Relaxed structures from a DFT study of an adatom of Al on free-standing monolayer GaS

They can include metastable forms and reference structures, such as a clean host or a free molecule. Learned potentials proposed many of the starting structures, and made any amorphous part.

A slab (AlGa72S72, charge +2, net moment 1 μB), relaxed in r2SCAN+rVV10:
145
Lattice="21.4627 0 0 -10.7314 18.5873 0 0 0 21" pbc="T T F"
S 0.018 2.077 7.567
S 3.59 2.069 7.641
S 7.157 2.068 7.647
S 10.726 2.068 7.647
S 14.293 2.069 7.641
S 17.865 2.077 7.567
S -1.79 5.207 7.581
S 1.797 5.175 7.642
S 5.371 5.168 7.648
S 8.942 5.165 7.65
S 12.512 5.168 7.648
S 16.086 5.175 7.642
S -3.582 8.273 7.639
S 0.003 8.273 7.639
S 3.579 8.264 7.647
S 10.729 8.261 7.65
S 14.304 8.264 7.647
S -5.367 11.359 7.646
S -1.79 11.363 7.644
S 1.788 11.359 7.646
S 5.364 11.355 7.648
S 8.942 11.352 7.648
S 12.519 11.356 7.647
S -7.148 14.448 7.638
S 3.568 14.448 7.638
S 7.148 14.443 7.642
S 10.735 14.443 7.641
S -3.576 14.456 7.644
S -0.004 14.456 7.644
S -8.907 17.534 7.581
S 5.327 17.534 7.581
S 8.942 17.534 7.565
S -5.355 17.553 7.638
S -1.79 17.556 7.645
S 1.776 17.553 7.639
S 7.154 8.261 7.65
Ga -1.79 3.129 8.551
Ga -10.707 18.573 8.551
Ga 7.127 18.573 8.551
Ga 7.162 0.003 8.721
Ga 10.721 0.003 8.721
Ga 1.799 3.105 8.655
Ga 5.387 3.111 8.721
Ga 8.941 3.105 8.725
Ga 12.496 3.11 8.721
Ga 16.084 3.105 8.656
Ga -3.583 6.217 8.693
Ga 0.003 6.218 8.693
Ga 3.598 6.21 8.721
Ga 7.161 6.201 8.728
Ga 10.722 6.201 8.728
Ga 14.286 6.21 8.721
Ga -1.79 9.306 8.716
Ga 1.794 9.301 8.722
Ga 5.37 9.291 8.726
Ga 8.942 9.285 8.728
Ga 12.513 9.291 8.725
Ga 16.089 9.301 8.722
Ga -3.578 12.393 8.721
Ga -0.002 12.393 8.722
Ga 3.573 12.383 8.722
Ga 7.152 12.366 8.722
Ga 10.731 12.366 8.721
Ga 14.31 12.383 8.721
Ga -8.928 15.476 8.693
Ga -5.358 15.485 8.715
Ga -1.79 15.489 8.721
Ga 1.778 15.484 8.715
Ga 5.348 15.476 8.693
Ga 8.941 15.477 8.654
Ga -7.135 18.582 8.693
Ga 3.556 18.582 8.693
Ga -1.79 3.211 10.973
Ga -10.635 18.532 10.973
Ga 7.056 18.531 10.972
Ga 3.602 0 11.133
Ga 14.281 0 11.133
Ga 1.938 3.186 11.106
Ga 15.946 3.185 11.107
Ga -3.59 6.219 11.134
Ga 0.01 6.22 11.134
Ga 8.941 15.316 11.105
Ga -8.93 15.468 11.133
Ga 5.35 15.468 11.134
Ga 7.161 0.002 11.16
Ga 10.722 0.002 11.16
Ga 5.401 3.114 11.162
Ga 8.942 3.105 11.166
Ga 12.482 3.114 11.162
Ga 3.608 6.221 11.162
Ga 7.163 6.202 11.168
Ga 10.72 6.202 11.168
Ga 14.276 6.221 11.162
Ga -1.79 9.303 11.155
Ga 1.793 9.3 11.161
Ga 5.37 9.291 11.166
Ga 8.942 9.283 11.168
Ga 12.513 9.291 11.166
Ga 16.09 9.301 11.161
Ga -3.577 12.393 11.16
Ga -0.002 12.393 11.161
Ga 3.573 12.385 11.16
Ga 7.148 12.352 11.163
Ga 10.735 12.352 11.162
Ga 14.31 12.385 11.16
Ga -5.36 15.486 11.154
Ga -1.79 15.489 11.16
Ga 1.78 15.486 11.154
S -0.062 2.031 12.118
S 17.945 2.031 12.118
S 8.941 17.625 12.119
S 3.583 2.063 12.234
S 7.157 2.064 12.246
S 10.726 2.064 12.246
S 14.3 2.063 12.234
S -1.789 5.146 12.2
S 1.788 5.172 12.234
S 5.37 5.167 12.247
S 8.942 5.164 12.248
S 12.514 5.167 12.247
S 16.095 5.172 12.234
S -3.577 8.254 12.23
S -0.002 8.254 12.23
S 3.576 8.266 12.246
S 7.153 8.262 12.248
S 10.73 8.262 12.248
S 14.307 8.266 12.246
S -5.366 11.36 12.24
S -1.79 11.357 12.238
S 1.787 11.36 12.24
S 5.361 11.357 12.246
S 8.942 11.354 12.247
S 12.522 11.357 12.246
S -7.161 14.462 12.23
S -3.581 14.459 12.237
S 0.001 14.459 12.237
S 3.582 14.462 12.23
S 7.147 14.453 12.233
S 10.736 14.453 12.233
S -8.96 17.565 12.199
S -5.374 17.558 12.229
S -1.79 17.555 12.24
S 1.795 17.558 12.23
S 5.381 17.565 12.199
Al 19.673 1.033 13.435

A slab (AlGa72S72, charge +2, net moment 1 μB), relaxed in r2SCAN+rVV10:
145
Lattice="21.4627 0 0 -10.7314 18.5873 0 0 0 21" pbc="T T F"
S 0 2.14 7.505
S -8.879 17.517 7.507
S 8.879 17.517 7.508
S 3.595 2.075 7.612
S 7.163 2.066 7.634
S 10.732 2.064 7.636
S 14.3 2.066 7.635
S 17.869 2.075 7.612
S -1.795 5.181 7.632
S 1.796 5.181 7.633
S 5.372 5.171 7.635
S 8.945 5.165 7.635
S 12.518 5.164 7.633
S 16.092 5.17 7.633
S -3.578 8.265 7.642
S 0.001 8.267 7.641
S 3.579 8.265 7.646
S 7.153 8.262 7.641
S 10.731 8.259 7.636
S 14.31 8.262 7.637
S -5.363 11.356 7.643
S -1.787 11.359 7.645
S 1.79 11.359 7.648
S 5.364 11.356 7.649
S 8.939 11.351 7.639
S 12.523 11.351 7.637
S -7.142 14.442 7.632
S 7.142 14.442 7.638
S 10.731 14.436 7.615
S -3.572 14.454 7.641
S 0.001 14.456 7.646
S 3.573 14.453 7.644
S -5.346 17.551 7.631
S -1.784 17.554 7.643
S 1.786 17.553 7.644
S 5.347 17.55 7.635
Ga 0 0.001 8.3
Ga 3.595 0.003 8.637
Ga 17.869 0.004 8.639
Ga 1.801 3.111 8.637
Ga 19.663 3.111 8.637
Ga 8.938 15.472 8.642
Ga 12.526 15.472 8.638
Ga 7.176 0.008 8.713
Ga 10.732 0.004 8.719
Ga 14.288 0.008 8.715
Ga 5.396 3.115 8.7
Ga 8.954 3.106 8.712
Ga 12.509 3.106 8.711
Ga 16.068 3.115 8.7
Ga 0 6.214 8.705
Ga 3.595 6.21 8.715
Ga 7.167 6.201 8.714
Ga 10.732 6.196 8.711
Ga 14.296 6.201 8.711
Ga 17.868 6.21 8.712
Ga -1.79 9.299 8.719
Ga 1.791 9.298 8.722
Ga 5.37 9.292 8.723
Ga 8.945 9.28 8.716
Ga 12.519 9.28 8.713
Ga 16.094 9.291 8.718
Ga -3.573 12.387 8.719
Ga 0 12.392 8.723
Ga 3.574 12.388 8.724
Ga 7.151 12.37 8.72
Ga 10.732 12.357 8.704
Ga 14.312 12.37 8.714
Ga -5.35 15.481 8.704
Ga -1.782 15.488 8.72
Ga 1.784 15.488 8.722
Ga 5.35 15.48 8.71
Ga 0 0.003 10.695
Ga 3.672 0.069 11.087
Ga 17.793 0.069 11.088
Ga 1.896 3.143 11.087
Ga 5.424 3.131 11.142
Ga 16.041 3.131 11.142
Ga 19.568 3.144 11.086
Ga 0 6.204 11.14
Ga 10.732 12.325 11.146
Ga 8.957 15.374 11.091
Ga 12.507 15.373 11.088
Ga -5.359 15.486 11.14
Ga 5.359 15.485 11.145
Ga 7.176 0.011 11.153
Ga 10.732 0.005 11.159
Ga 14.287 0.011 11.155
Ga 8.958 3.107 11.152
Ga 12.505 3.107 11.152
Ga 3.598 6.209 11.155
Ga 7.17 6.204 11.154
Ga 10.732 6.196 11.151
Ga 14.293 6.204 11.151
Ga 17.865 6.209 11.152
Ga -1.789 9.296 11.158
Ga 1.79 9.296 11.161
Ga 5.37 9.291 11.163
Ga 8.944 9.276 11.156
Ga 12.52 9.276 11.153
Ga 16.093 9.291 11.158
Ga -3.575 12.389 11.158
Ga 0 12.392 11.161
Ga 3.576 12.39 11.163
Ga 7.153 12.367 11.16
Ga 14.311 12.367 11.154
Ga -1.785 15.489 11.159
Ga 1.787 15.489 11.161
S 0 1.951 12.07
S -9.042 17.612 12.067
S 9.044 17.613 12.07
S 3.599 2.077 12.214
S 7.164 2.07 12.233
S 10.732 2.067 12.235
S 14.299 2.071 12.233
S 17.865 2.078 12.215
S -1.786 5.14 12.216
S 1.785 5.139 12.217
S 5.375 5.168 12.235
S 8.947 5.164 12.232
S 12.518 5.165 12.231
S 16.088 5.169 12.232
S 0 8.247 12.233
S -3.576 8.257 12.236
S 3.576 8.257 12.24
S 7.157 8.259 12.239
S 10.733 8.257 12.233
S 14.308 8.26 12.235
S 8.943 11.348 12.239
S 12.522 11.348 12.236
S -5.368 11.361 12.237
S -1.79 11.358 12.237
S 1.79 11.358 12.239
S 5.369 11.361 12.242
S 10.733 14.432 12.218
S -7.172 14.471 12.218
S -3.589 14.464 12.231
S 0 14.458 12.238
S 3.589 14.464 12.237
S 7.174 14.472 12.222
S -5.387 17.564 12.217
S -1.791 17.556 12.236
S 1.792 17.556 12.238
S 5.388 17.565 12.22
Al 0.002 0 13.495

A slab (AlGa72S72, net moment 1 μB), relaxed in r2SCAN+rVV10:
145
Lattice="21.4627 0 0 -10.7314 18.5873 0 0 0 21" pbc="T T F"
S 14.263 2.021 7.189
S 16.113 5.225 7.19
S -0.033 2.081 7.32
S 3.563 2.067 7.301
S 7.143 2.064 7.286
S 10.714 2.06 7.27
S 17.822 2.102 7.258
S -1.786 5.163 7.305
S 1.788 5.164 7.302
S 5.363 5.163 7.296
S 8.94 5.162 7.279
S 12.524 5.161 7.262
S -3.57 8.277 7.285
S 0.002 8.259 7.302
S 3.577 8.259 7.302
S 7.153 8.262 7.291
S 10.731 8.264 7.279
S 14.304 8.279 7.27
S -5.365 11.368 7.286
S -1.785 11.362 7.294
S 1.791 11.357 7.302
S 5.367 11.359 7.302
S 8.942 11.361 7.296
S 12.516 11.369 7.286
S -7.158 14.461 7.293
S -3.578 14.457 7.292
S -0.001 14.452 7.294
S 3.58 14.456 7.301
S 7.153 14.457 7.302
S 10.723 14.468 7.301
S 1.779 17.54 7.285
S -8.94 17.553 7.276
S -5.37 17.556 7.293
S -1.796 17.55 7.286
S 5.367 17.553 7.305
S 8.912 17.575 7.32
Ga 0.002 -0.001 8.329
Ga 14.294 0.011 8.345
Ga 12.536 3.085 8.325
Ga 15.971 3.17 8.309
Ga 10.741 6.19 8.343
Ga 14.328 6.188 8.325
Ga 17.869 6.203 8.345
Ga 3.574 -0.001 8.365
Ga 7.155 0.001 8.362
Ga 10.727 0.002 8.353
Ga 17.845 0.072 8.365
Ga 1.773 3.102 8.368
Ga 5.364 3.097 8.367
Ga 8.942 3.095 8.353
Ga 19.591 3.097 8.366
Ga -0.002 6.195 8.376
Ga 3.58 6.195 8.375
Ga 7.161 6.194 8.362
Ga -1.789 9.299 8.37
Ga 1.788 9.293 8.376
Ga 5.369 9.292 8.372
Ga 8.947 9.289 8.362
Ga 12.522 9.295 8.353
Ga 16.093 9.297 8.353
Ga -7.155 12.391 8.362
Ga -3.577 12.391 8.365
Ga -0.001 12.392 8.373
Ga 3.578 12.392 8.376
Ga 7.156 12.389 8.374
Ga 10.731 12.393 8.366
Ga -8.943 15.493 8.364
Ga -5.365 15.489 8.366
Ga -1.788 15.489 8.365
Ga 1.784 15.487 8.37
Ga 5.365 15.491 8.375
Ga 8.932 15.5 8.368
Ga 16.126 3.083 10.738
Ga 7.164 0.001 10.8
Ga 10.735 0.007 10.791
Ga 14.307 0.02 10.787
Ga 17.857 0.057 10.803
Ga 1.845 3.117 10.808
Ga 5.386 3.097 10.804
Ga 8.959 3.095 10.79
Ga 12.562 3.091 10.76
Ga 19.609 3.095 10.803
Ga 0.001 6.189 10.81
Ga 3.587 6.197 10.813
Ga 7.167 6.193 10.799
Ga 10.746 6.187 10.78
Ga 14.335 6.164 10.76
Ga 17.867 6.188 10.787
Ga -1.79 9.291 10.806
Ga 1.789 9.291 10.813
Ga 5.372 9.29 10.809
Ga 8.952 9.284 10.799
Ga 12.53 9.282 10.79
Ga 16.092 9.288 10.791
Ga -7.15 12.383 10.8
Ga -3.575 12.387 10.803
Ga 0 12.392 10.81
Ga 3.579 12.392 10.813
Ga 7.158 12.382 10.813
Ga 10.742 12.374 10.804
Ga 8.955 15.43 10.808
Ga -8.93 15.479 10.803
Ga -5.358 15.485 10.803
Ga -1.784 15.49 10.803
Ga 1.791 15.493 10.806
Ga 5.372 15.492 10.81
Ga -10.68 18.557 10.753
Ga -7.139 18.581 10.804
S 0.009 2.047 11.84
S 12.537 5.153 11.837
S 8.964 17.555 11.84
S 3.599 2.059 11.888
S 7.169 2.065 11.875
S 10.747 2.07 11.854
S 14.33 2.072 11.858
S 16.102 5.143 11.858
S -1.797 5.156 11.871
S 1.795 5.162 11.895
S 5.377 5.161 11.879
S 8.957 5.161 11.864
S 14.311 8.246 11.855
S -3.581 8.256 11.866
S -0.001 8.254 11.884
S 3.581 8.26 11.886
S 7.162 8.256 11.877
S 10.74 8.25 11.864
S 8.95 11.35 11.879
S 12.527 11.347 11.875
S -5.364 11.353 11.873
S -1.788 11.356 11.882
S 1.79 11.358 11.886
S 5.369 11.356 11.886
S 10.748 14.44 11.887
S -7.148 14.451 11.877
S -3.573 14.454 11.877
S 0.003 14.458 11.882
S 3.583 14.461 11.884
S 7.158 14.452 11.895
S -8.932 17.548 11.888
S -5.357 17.552 11.877
S -1.782 17.556 11.873
S 1.792 17.561 11.866
S 5.368 17.565 11.871
S 18.039 1.977 12.099
Al 19.897 0.906 13.811

A slab (AlGa72S72, net moment 1 μB), relaxed in r2SCAN+rVV10:
145
Lattice="21.4627 0 0 -10.7314 18.5873 0 0 0 21" pbc="T T F"
S 8.88 11.342 7.187
S 12.581 11.342 7.187
S -0.001 2.071 7.276
S 3.571 2.054 7.301
S 7.151 2.065 7.298
S 10.73 2.065 7.293
S 14.309 2.065 7.297
S 17.89 2.055 7.3
S -1.788 5.161 7.294
S 1.786 5.161 7.294
S 5.357 5.156 7.287
S 8.939 5.163 7.28
S 12.521 5.163 7.279
S 16.104 5.156 7.286
S 7.139 8.249 7.27
S 14.322 8.249 7.27
S -3.57 8.259 7.286
S -0.001 8.262 7.294
S 3.568 8.259 7.286
S 10.73 8.267 7.262
S -5.349 11.36 7.285
S -1.785 11.363 7.296
S 1.783 11.363 7.296
S 5.347 11.36 7.285
S 10.731 14.384 7.258
S -7.156 14.462 7.308
S -3.579 14.462 7.303
S -0.001 14.462 7.304
S 3.577 14.462 7.302
S 7.154 14.462 7.308
S -8.947 17.52 7.322
S 8.945 17.52 7.321
S -5.366 17.556 7.303
S -1.791 17.557 7.304
S 1.788 17.557 7.303
S 5.364 17.556 7.302
Ga -0.001 0.006 8.33
Ga 10.73 6.208 8.343
Ga 8.937 9.315 8.323
Ga 12.523 9.316 8.323
Ga 10.73 12.244 8.312
Ga 7.156 12.374 8.345
Ga 14.304 12.374 8.344
Ga 7.154 0.004 8.377
Ga 10.73 0.005 8.374
Ga 14.306 0.004 8.375
Ga -1.787 3.098 8.364
Ga 1.785 3.098 8.365
Ga 5.363 3.099 8.368
Ga 8.943 3.106 8.363
Ga 12.517 3.106 8.363
Ga 16.098 3.099 8.367
Ga -3.579 6.198 8.363
Ga -0.001 6.199 8.366
Ga 3.576 6.198 8.363
Ga 7.15 6.198 8.354
Ga 14.31 6.198 8.353
Ga -5.366 9.291 8.353
Ga -1.79 9.296 8.367
Ga 1.788 9.296 8.367
Ga 5.363 9.291 8.354
Ga -3.575 12.391 8.371
Ga -0.001 12.393 8.374
Ga 3.572 12.391 8.371
Ga 8.987 15.42 8.365
Ga 12.474 15.42 8.366
Ga -5.368 15.491 8.377
Ga -1.791 15.491 8.378
Ga 1.788 15.491 8.377
Ga 5.366 15.49 8.376
Ga -7.159 18.575 8.369
Ga 7.156 18.575 8.367
Ga 10.729 12.432 10.741
Ga 3.624 0.043 10.808
Ga 7.16 0.011 10.815
Ga 10.73 0.009 10.811
Ga 14.3 0.01 10.814
Ga 17.838 0.042 10.806
Ga -0.001 0.064 10.753
Ga -1.792 3.116 10.803
Ga 1.79 3.116 10.804
Ga 5.374 3.118 10.805
Ga 8.946 3.113 10.801
Ga 12.515 3.112 10.8
Ga 16.086 3.118 10.804
Ga -3.584 6.206 10.8
Ga -0.001 6.207 10.803
Ga 3.581 6.206 10.801
Ga 7.158 6.213 10.791
Ga 10.73 6.214 10.78
Ga 14.302 6.213 10.791
Ga -1.793 9.3 10.804
Ga 1.791 9.3 10.804
Ga 5.372 9.295 10.791
Ga 8.956 9.335 10.758
Ga 12.504 9.335 10.758
Ga 16.089 9.295 10.791
Ga -3.582 12.394 10.807
Ga -0.001 12.394 10.811
Ga 3.58 12.394 10.807
Ga 7.17 12.38 10.786
Ga 14.291 12.381 10.786
Ga 8.975 15.44 10.802
Ga 12.486 15.44 10.803
Ga -5.371 15.496 10.812
Ga -1.792 15.493 10.815
Ga 1.789 15.493 10.814
Ga 5.369 15.496 10.81
S 10.73 8.282 11.836
S -8.952 17.578 11.841
S 8.951 17.577 11.841
S -0.001 2.081 11.889
S 3.582 2.091 11.889
S 7.157 2.079 11.881
S 10.73 2.076 11.879
S 14.303 2.078 11.88
S 17.879 2.09 11.887
S -1.792 5.174 11.877
S 1.789 5.174 11.878
S 5.371 5.178 11.876
S 8.947 5.179 11.865
S 12.514 5.178 11.865
S 16.089 5.178 11.875
S -3.583 8.268 11.874
S -0.001 8.268 11.878
S 3.58 8.268 11.874
S 7.165 8.274 11.854
S 14.295 8.274 11.854
S -5.374 11.36 11.866
S -1.792 11.363 11.883
S 1.79 11.363 11.883
S 5.371 11.36 11.867
S 8.957 11.375 11.858
S 12.503 11.375 11.857
S -7.166 14.455 11.87
S -3.585 14.462 11.886
S -0.001 14.461 11.887
S 3.582 14.462 11.886
S 7.164 14.455 11.87
S -5.364 17.563 11.897
S -1.788 17.561 11.889
S 1.786 17.561 11.888
S 5.362 17.563 11.896
S 10.73 14.645 12.102
Al 10.732 16.772 13.813

A slab (AlGa72S72, net moment 1 μB), relaxed in r2SCAN+rVV10:
145
Lattice="21.4627 0 0 -10.7314 18.5873 0 0 0 21" pbc="T T F"
S 0.005 2.107 7.295
S -8.866 17.511 7.276
S 8.909 17.53 7.295
S 3.587 2.071 7.366
S 7.162 2.066 7.384
S 10.737 2.065 7.393
S 14.313 2.065 7.408
S 17.888 2.065 7.427
S -1.79 5.161 7.4
S 1.79 5.172 7.401
S 5.369 5.167 7.386
S 8.946 5.164 7.391
S 12.523 5.162 7.397
S 16.101 5.16 7.408
S -3.574 8.254 7.401
S 0.001 8.259 7.399
S 3.578 8.263 7.393
S 7.154 8.261 7.393
S 10.733 8.259 7.39
S 14.312 8.257 7.393
S -5.358 11.349 7.386
S -1.783 11.354 7.393
S 1.791 11.357 7.396
S 5.364 11.357 7.393
S 8.941 11.354 7.386
S 12.524 11.353 7.383
S -7.135 14.437 7.364
S 10.732 14.446 7.365
S -3.566 14.45 7.383
S 0.007 14.455 7.393
S 3.579 14.457 7.398
S 7.147 14.452 7.4
S -5.339 17.549 7.363
S -1.776 17.553 7.386
S 1.797 17.556 7.401
S 5.367 17.558 7.399
Ga -10.691 18.565 8.246
Ga 1.782 3.086 8.428
Ga -8.928 15.478 8.417
Ga -5.358 15.485 8.445
Ga 8.95 15.501 8.428
Ga -7.136 18.58 8.419
Ga 10.738 -0.001 8.468
Ga -1.762 3.066 8.478
Ga 5.372 3.1 8.452
Ga 8.948 3.098 8.463
Ga 12.522 3.097 8.473
Ga 16.095 3.1 8.489
Ga -3.569 6.189 8.481
Ga -0.011 6.193 8.473
Ga 3.582 6.2 8.467
Ga 7.157 6.196 8.464
Ga 10.734 6.195 8.466
Ga 14.311 6.195 8.473
Ga -5.362 9.289 8.468
Ga -1.787 9.291 8.472
Ga 1.789 9.293 8.471
Ga 5.365 9.294 8.468
Ga 8.944 9.292 8.464
Ga 12.523 9.29 8.463
Ga -7.146 12.383 8.454
Ga -3.573 12.387 8.462
Ga 0.003 12.39 8.468
Ga 3.578 12.392 8.47
Ga 7.154 12.385 8.466
Ga 10.733 12.386 8.451
Ga -1.782 15.488 8.461
Ga 1.792 15.49 8.471
Ga 5.363 15.5 8.472
Ga -3.565 18.585 8.454
Ga 3.587 18.584 8.48
Ga 7.195 18.581 8.476
Ga 20.878 0.338 10.521
Ga 3.576 0.012 10.858
Ga 10.727 -0.001 10.905
Ga 17.873 0.027 10.91
Ga 1.805 3.093 10.874
Ga 5.378 3.104 10.89
Ga 8.944 3.098 10.9
Ga 12.514 3.099 10.91
Ga 16.074 3.111 10.925
Ga 19.644 3.096 10.912
Ga -3.577 6.202 10.919
Ga -0.014 6.193 10.911
Ga 3.581 6.2 10.902
Ga 7.156 6.197 10.902
Ga 10.731 6.197 10.904
Ga 14.305 6.201 10.91
Ga -5.367 9.298 10.905
Ga -1.788 9.294 10.91
Ga 1.788 9.294 10.908
Ga 5.365 9.295 10.906
Ga 8.943 9.292 10.901
Ga 12.521 9.293 10.9
Ga -7.153 12.395 10.891
Ga -3.578 12.393 10.899
Ga 0 12.392 10.905
Ga 3.577 12.393 10.907
Ga 7.153 12.387 10.901
Ga 10.733 12.379 10.889
Ga -5.371 15.493 10.883
Ga -1.79 15.49 10.899
Ga 1.788 15.489 10.909
Ga 5.361 15.503 10.91
Ga 8.955 15.478 10.873
Ga 12.509 15.485 10.857
Ga -3.579 18.585 10.891
Ga 3.573 18.584 10.918
S -9.015 17.596 11.791
S 0.021 2.076 12.006
S 3.583 2.062 11.953
S 7.153 2.063 11.969
S 10.725 2.065 11.981
S 14.294 2.066 11.993
S 17.863 2.078 12.005
S -1.796 5.181 12.008
S 1.79 5.151 11.962
S 5.368 5.161 11.975
S 8.942 5.163 11.977
S 12.515 5.166 11.983
S 16.089 5.176 11.994
S -3.581 8.271 11.986
S 0.002 8.261 11.984
S 3.578 8.26 11.982
S 7.155 8.261 11.977
S 10.731 8.263 11.977
S 14.306 8.267 11.981
S -5.369 11.366 11.974
S -1.79 11.363 11.979
S 1.789 11.359 11.981
S 5.367 11.36 11.982
S 8.946 11.359 11.974
S 12.521 11.362 11.969
S -7.165 14.467 11.952
S -3.585 14.462 11.965
S -0.004 14.457 11.979
S 3.578 14.456 11.983
S 7.165 14.462 11.96
S 10.737 14.453 11.952
S 8.944 17.531 12.005
S -5.379 17.56 11.953
S -1.796 17.555 11.974
S 1.778 17.553 11.985
S 5.347 17.553 12.007
Al -10.434 18.419 13.724

A slab (AlGa72S72, net moment 1 μB), relaxed in r2SCAN+rVV10:
145
Lattice="21.4627 0 0 -10.7314 18.5873 0 0 0 21" pbc="T T F"
S 14.256 2.022 7.185
S 16.106 5.228 7.194
S -0.041 2.081 7.322
S 3.557 2.068 7.305
S 7.138 2.065 7.289
S 10.709 2.062 7.274
S 17.816 2.101 7.263
S -1.795 5.161 7.313
S 1.781 5.163 7.306
S 5.357 5.164 7.298
S 8.935 5.163 7.282
S 12.519 5.162 7.266
S -3.576 8.278 7.291
S -0.005 8.259 7.305
S 3.571 8.26 7.304
S 7.147 8.263 7.294
S 10.726 8.264 7.282
S 14.298 8.282 7.274
S -5.371 11.369 7.29
S -1.79 11.363 7.297
S 1.785 11.358 7.304
S 5.361 11.36 7.304
S 8.937 11.362 7.299
S 12.511 11.37 7.289
S -7.163 14.462 7.297
S -3.583 14.459 7.295
S -0.006 14.454 7.297
S 3.575 14.457 7.303
S 7.148 14.456 7.302
S 10.719 14.468 7.301
S 1.774 17.542 7.287
S -8.945 17.554 7.279
S -5.375 17.557 7.296
S -1.801 17.551 7.288
S 5.364 17.554 7.31
S 8.907 17.575 7.326
Ga 14.289 0.014 8.345
Ga 21.46 0 8.332
Ga 12.533 3.085 8.327
Ga 15.962 3.171 8.311
Ga 10.735 6.191 8.347
Ga 14.321 6.192 8.329
Ga 3.569 -0.001 8.367
Ga 7.15 0.002 8.365
Ga 10.722 0.003 8.356
Ga 17.842 0.073 8.372
Ga 1.765 3.101 8.372
Ga 5.359 3.099 8.369
Ga 8.938 3.097 8.357
Ga 19.583 3.095 8.373
Ga -0.01 6.195 8.38
Ga 3.573 6.195 8.377
Ga 7.155 6.195 8.364
Ga 17.863 6.204 8.353
Ga -1.795 9.3 8.374
Ga 1.782 9.293 8.378
Ga 5.362 9.292 8.374
Ga 8.942 9.289 8.365
Ga 12.516 9.297 8.357
Ga 16.087 9.298 8.358
Ga -3.582 12.393 8.369
Ga -0.006 12.393 8.375
Ga 3.572 12.392 8.377
Ga 7.151 12.389 8.376
Ga 10.726 12.394 8.369
Ga 14.303 12.392 8.366
Ga -5.37 15.491 8.369
Ga -1.793 15.491 8.368
Ga 1.78 15.489 8.372
Ga 5.361 15.491 8.377
Ga 8.928 15.497 8.369
Ga 12.514 15.493 8.367
Ga 16.132 3.101 10.74
Ga 7.16 0.002 10.803
Ga 10.731 0.009 10.794
Ga 14.303 0.024 10.787
Ga 17.853 0.055 10.81
Ga 1.836 3.117 10.812
Ga 5.381 3.099 10.806
Ga 8.956 3.097 10.794
Ga 12.563 3.092 10.762
Ga 19.601 3.095 10.809
Ga -0.008 6.19 10.814
Ga 3.581 6.198 10.815
Ga 7.161 6.194 10.802
Ga 10.739 6.188 10.784
Ga 14.326 6.172 10.765
Ga 17.859 6.191 10.794
Ga -1.796 9.294 10.81
Ga 1.782 9.292 10.815
Ga 5.365 9.291 10.811
Ga 8.946 9.284 10.802
Ga 12.523 9.286 10.794
Ga 16.087 9.29 10.796
Ga -3.58 12.389 10.806
Ga -0.005 12.394 10.812
Ga 3.573 12.393 10.815
Ga 7.152 12.381 10.815
Ga 10.737 12.375 10.806
Ga 14.307 12.385 10.803
Ga 8.95 15.425 10.808
Ga -8.936 15.481 10.806
Ga -5.363 15.487 10.805
Ga -1.788 15.493 10.806
Ga 1.787 15.495 10.808
Ga 5.367 15.49 10.812
Ga -10.684 18.561 10.756
Ga -7.144 18.583 10.806
S 0.005 2.048 11.846
S 12.53 5.155 11.839
S 8.959 17.55 11.838
S 3.594 2.061 11.889
S 7.164 2.066 11.877
S 10.746 2.072 11.856
S 14.336 2.076 11.857
S -1.805 5.157 11.875
S 1.788 5.163 11.897
S 5.371 5.163 11.882
S 8.95 5.163 11.868
S 16.09 5.155 11.867
S -3.586 8.26 11.871
S -0.007 8.256 11.887
S 3.575 8.261 11.888
S 7.156 8.258 11.88
S 10.734 8.252 11.867
S 14.304 8.252 11.86
S 12.521 11.35 11.878
S -5.369 11.356 11.877
S -1.793 11.359 11.885
S 1.784 11.359 11.888
S 5.363 11.356 11.888
S 8.945 11.351 11.881
S 10.743 14.441 11.891
S -7.153 14.453 11.879
S -3.577 14.457 11.88
S -0.001 14.461 11.884
S 3.578 14.461 11.887
S 7.153 14.451 11.898
S -8.938 17.55 11.89
S -5.362 17.554 11.88
S -1.786 17.558 11.877
S 1.79 17.564 11.868
S 5.362 17.564 11.871
S 18.041 1.97 12.113
Al 19.863 0.897 13.815
